Relaxed structures: Zr4C3P

Films of Zr4C3P with (11-20) faces were cut to different thicknesses. Each has the bulk's composition, and bare surfaces. Indices refer to the conventional cell of the ordered crystal (R-3m). The in-plane lattice was held at the bulk's, and all atoms relaxed.

The (11-20) surface of Zr4C3P (R-3m), 5.1 Å film, relaxed in r2SCAN:
24
Lattice="11.5929 -0.0047 0 -0.9997 5.8183 0 0 0 16.3737" pbc="T T F"
P 5.796 -0.002 6.076
Zr 10.081 0.767 6.648
C 2.591 1.372 6.65
Zr 7.151 2.408 6.566
C -0.5 2.909 6.615
Zr 3.442 3.406 6.566
C 8.003 4.441 6.65
Zr 0.512 5.047 6.648
C 0 0 8.187
Zr 4.013 0.601 8.187
C 8.548 1.532 8.187
Zr 0.989 2.143 8.187
P 5.297 2.907 8.187
Zr 9.604 3.671 8.187
C 2.046 4.282 8.187
Zr 6.58 5.212 8.187
Zr 10.081 0.767 9.725
C 2.591 1.372 9.724
C 8.003 4.441 9.724
Zr 0.512 5.047 9.725
Zr 7.151 2.408 9.808
C -0.5 2.909 9.758
Zr 3.442 3.406 9.808
P 5.796 -0.002 10.298

The (11-20) surface of Zr4C3P (R-3m), 5.1 Å film, relaxed in PBEsol:
24
Lattice="11.502 0 0 -0.9895 5.7589 0 0 0 16.3737" pbc="T T F"
P 5.751 0 6.091
Zr 7.095 2.369 6.583
C -0.495 2.879 6.628
Zr 3.418 3.39 6.583
Zr 10 0.758 6.657
C 2.566 1.348 6.655
C 7.946 4.411 6.655
Zr 0.513 5.001 6.657
C 0 0 8.187
Zr 3.99 0.596 8.187
C 8.485 1.518 8.187
Zr 0.984 2.121 8.187
P 5.256 2.879 8.187
Zr 9.529 3.638 8.187
C 2.027 4.241 8.187
Zr 6.523 5.163 8.187
Zr 10 0.758 9.716
C 2.566 1.348 9.718
C -0.495 2.879 9.746
C 7.946 4.411 9.718
Zr 0.513 5.001 9.716
Zr 7.095 2.369 9.79
Zr 3.418 3.39 9.79
P 5.751 0 10.283

The (11-20) surface of Zr4C3P (R-3m), 6.7 Å film, relaxed in r2SCAN:
32
Lattice="11.5929 -0.0047 0 -0.9997 5.8183 0 0 0 18.0605" pbc="T T F"
P 5.796 -0.002 6.038
Zr 7.138 2.374 6.556
Zr 3.456 3.439 6.556
Zr 10.087 0.785 6.692
C 2.57 1.404 6.692
C -0.5 2.909 6.736
C 8.023 4.409 6.692
Zr 0.506 5.029 6.692
Zr 4.023 0.613 8.033
C 8.513 1.519 8.041
C 2.08 4.295 8.041
Zr 6.57 5.201 8.033
C 0 0 8.055
Zr 1.019 2.143 8.102
P 5.297 2.907 8.138
Zr 9.574 3.671 8.102
P 5.796 -0.002 9.922
Zr 10.074 0.761 9.959
C 2.58 1.385 10.02
Zr 7.07 2.292 10.027
C -0.5 2.909 10.006
Zr 3.523 3.522 10.027
C 8.013 4.428 10.02
Zr 0.519 5.052 9.959
C 0 0 11.325
C 8.523 1.5 11.369
Zr 1.006 2.119 11.368
Zr 9.588 3.694 11.368
C 2.07 4.314 11.369
Zr 3.955 0.53 11.504
Zr 6.638 5.283 11.504
P 5.297 2.907 12.022

The (11-20) surface of Zr4C3P (R-3m), 6.7 Å film, relaxed in PBEsol:
32
Lattice="11.502 0 0 -0.9895 5.7589 0 0 0 18.0605" pbc="T T F"
P 5.751 0 6.074
Zr 7.088 2.35 6.575
Zr 3.424 3.409 6.575
Zr 10 0.778 6.708
C 2.543 1.375 6.703
C 7.97 4.384 6.703
Zr 0.512 4.981 6.708
C -0.495 2.879 6.753
C 0 0 8.076
Zr 3.985 0.611 8.074
C 8.448 1.513 8.079
Zr 1.012 2.117 8.128
P 5.256 2.879 8.143
Zr 9.5 3.642 8.128
C 2.065 4.246 8.079
Zr 6.528 5.148 8.074
P 5.751 0 9.917
Zr 9.995 0.762 9.932
Zr 0.517 4.997 9.932
C 2.559 1.367 9.982
Zr 7.022 2.269 9.986
C -0.495 2.879 9.984
Zr 3.49 3.49 9.986
C 7.953 4.392 9.982
C 0 0 11.308
C 8.465 1.504 11.358
Zr 1.007 2.101 11.353
Zr 9.505 3.658 11.353
C 2.048 4.254 11.358
Zr 3.919 0.53 11.486
Zr 6.594 5.229 11.486
P 5.256 2.879 11.986

The (11-20) surface of Zr4C3P (R-3m), 8.4 Å film, relaxed in r2SCAN:
40
Lattice="11.5929 -0.0047 0 -0.9997 5.8183 0 0 0 19.7473" pbc="T T F"
P 5.796 -0.002 6.023
Zr 7.18 2.384 6.531
Zr 3.413 3.43 6.531
C 2.551 1.418 6.639
C 8.042 4.395 6.639
Zr 10.108 0.779 6.692
C -0.5 2.909 6.668
Zr 0.485 5.034 6.692
C 0 0 8.132
Zr 3.966 0.639 8.086
C 8.546 1.505 8.102
P 5.297 2.907 8.084
C 2.048 4.308 8.102
Zr 6.627 5.174 8.086
Zr 0.992 2.153 8.184
Zr 9.601 3.661 8.184
P 5.796 -0.002 9.874
Zr 10.08 0.754 9.874
C 2.596 1.386 9.874
Zr 7.135 2.255 9.874
C -0.5 2.909 9.874
Zr 3.458 3.558 9.874
C 7.997 4.427 9.874
Zr 0.513 5.059 9.874
C 0 0 11.616
C 8.546 1.505 11.645
Zr 0.992 2.153 11.563
Zr 9.601 3.661 11.563
C 2.048 4.308 11.645
Zr 3.966 0.639 11.661
P 5.297 2.907 11.663
Zr 6.627 5.174 11.661
Zr 10.108 0.779 13.055
C 2.551 1.418 13.108
C -0.5 2.909 13.079
C 8.042 4.395 13.108
Zr 0.485 5.034 13.055
Zr 7.18 2.384 13.216
Zr 3.413 3.43 13.216
P 5.796 -0.002 13.725

The (11-20) surface of Zr4C3P (R-3m), 8.4 Å film, relaxed in PBEsol:
40
Lattice="11.502 0 0 -0.9895 5.7589 0 0 0 19.7473" pbc="T T F"
P 5.751 0 6.069
Zr 7.126 2.352 6.565
Zr 3.386 3.407 6.565
Zr 10.025 0.769 6.713
C 2.523 1.391 6.661
C -0.495 2.879 6.688
C 7.989 4.368 6.661
Zr 0.487 4.99 6.713
Zr 3.933 0.632 8.118
C 8.484 1.496 8.128
P 5.256 2.879 8.107
C 2.029 4.263 8.128
Zr 6.579 5.127 8.118
C 0 0 8.152
Zr 0.985 2.129 8.205
Zr 9.527 3.63 8.205
P 5.751 0 9.874
Zr 10.001 0.751 9.874
C 2.567 1.369 9.874
Zr 7.081 2.234 9.874
C -0.495 2.879 9.874
Zr 3.431 3.525 9.874
C 7.945 4.39 9.874
Zr 0.511 5.008 9.874
Zr 0.985 2.129 11.542
Zr 9.527 3.63 11.542
C 0 0 11.595
Zr 3.933 0.632 11.629
C 8.484 1.496 11.619
P 5.256 2.879 11.641
C 2.029 4.263 11.619
Zr 6.579 5.127 11.629
Zr 10.025 0.769 13.035
Zr 0.487 4.99 13.035
C 2.523 1.391 13.087
C -0.495 2.879 13.059
C 7.989 4.368 13.087
Zr 7.126 2.352 13.183
Zr 3.386 3.407 13.183
P 5.751 0 13.678
